Relaxed structures: Si0.71875Ge0.28125/Si0.65625Ge0.34375 on Si(001)

Each layer is strained to the substrate's lattice, and an alloy is one quasirandom cell.

A superlattice of the two layers (Ge30Si66), relaxed in r2SCAN:
96
Lattice="7.682 0 0 0 7.682 0 0 0 33.2375" pbc="T T T"
Ge 3.839 0.007 0.713
Si 3.831 3.832 0.685
Si 0.009 3.852 0.714
Si 0.002 7.668 0.742
Si 5.756 3.813 2.045
Si 5.78 0.028 2.094
Si 1.925 3.842 2.066
Si 1.902 7.68 2.115
Si 1.918 1.938 3.444
Si 1.921 5.742 3.446
Ge 5.761 5.751 3.447
Si 5.764 1.932 3.454
Si 3.834 1.947 4.805
Si 0.007 1.951 4.808
Si 0.028 5.731 4.824
Si 3.813 5.734 4.819
Ge 0.041 0.003 6.193
Si 3.852 3.842 6.189
Si 7.672 3.839 6.194
Ge 3.801 7.681 6.188
Si 5.762 3.847 7.545
Ge 1.921 3.842 7.595
Si 1.925 7.681 7.648
Ge 5.759 7.677 7.597
Si 1.942 1.912 8.989
Ge 5.74 1.963 8.987
Ge 5.765 5.719 9.011
Si 1.918 5.77 9.012
Ge 0.031 1.929 10.399
Si 3.813 1.954 10.377
Si 3.816 5.729 10.382
Si 0.026 5.753 10.403
Ge 3.834 0.002 11.747
Si 3.825 3.84 11.77
Si 0.015 3.863 11.79
Si 0.008 7.661 11.768
Si 5.783 0.018 13.116
Si 5.759 3.824 13.119
Si 1.921 3.845 13.154
Si 1.899 7.679 13.151
Si 1.915 1.919 14.503
Si 5.767 1.912 14.49
Si 1.918 5.763 14.511
Ge 5.764 5.771 14.51
Si 3.843 1.898 15.846
Si 7.68 1.901 15.862
Si 0.028 5.783 15.894
Si 3.813 5.787 15.877
Si 3.81 0.007 17.231
Ge 3.86 3.838 17.241
Si 0.032 0.01 17.252
Ge 7.663 3.834 17.262
Si 1.933 0.027 18.636
Ge 5.751 7.679 18.608
Ge 1.928 3.816 18.693
Si 5.754 3.845 18.665
Si 1.952 1.884 20.059
Ge 5.727 1.933 20.057
Ge 5.753 5.75 20.078
Ge 1.929 5.803 20.078
Ge 0.028 1.888 21.446
Si 3.812 1.914 21.473
Si 0 5.79 21.464
Si 3.84 5.767 21.498
Si 3.837 0.005 22.844
Si 3.829 3.834 22.843
Ge 0.01 3.864 22.854
Si 0.002 7.658 22.855
Si 5.76 0.019 24.187
Si 1.944 3.848 24.244
Si 5.737 3.821 24.218
Si 1.92 7.674 24.212
Si 1.901 1.913 25.568
Si 5.781 1.905 25.567
Si 1.928 5.769 25.596
Ge 5.753 5.776 25.596
Si 0.001 1.895 26.941
Ge 3.84 1.889 26.954
Si 0.028 5.787 26.968
Si 3.812 5.791 26.98
Si 0.033 0.006 28.338
Ge 7.665 3.835 28.333
Ge 3.859 3.865 28.365
Si 3.809 7.66 28.369
Si 1.916 0.019 29.748
Ge 5.766 7.672 29.717
Ge 1.912 3.822 29.79
Si 5.771 3.85 29.759
Si 1.939 1.888 31.155
Ge 5.742 1.938 31.152
Ge 5.774 5.744 31.187
Ge 1.908 5.797 31.191
Si 3.814 1.933 32.542
Ge 0.029 1.909 32.57
Si 3.842 5.746 32.572
Si 7.681 5.77 32.611
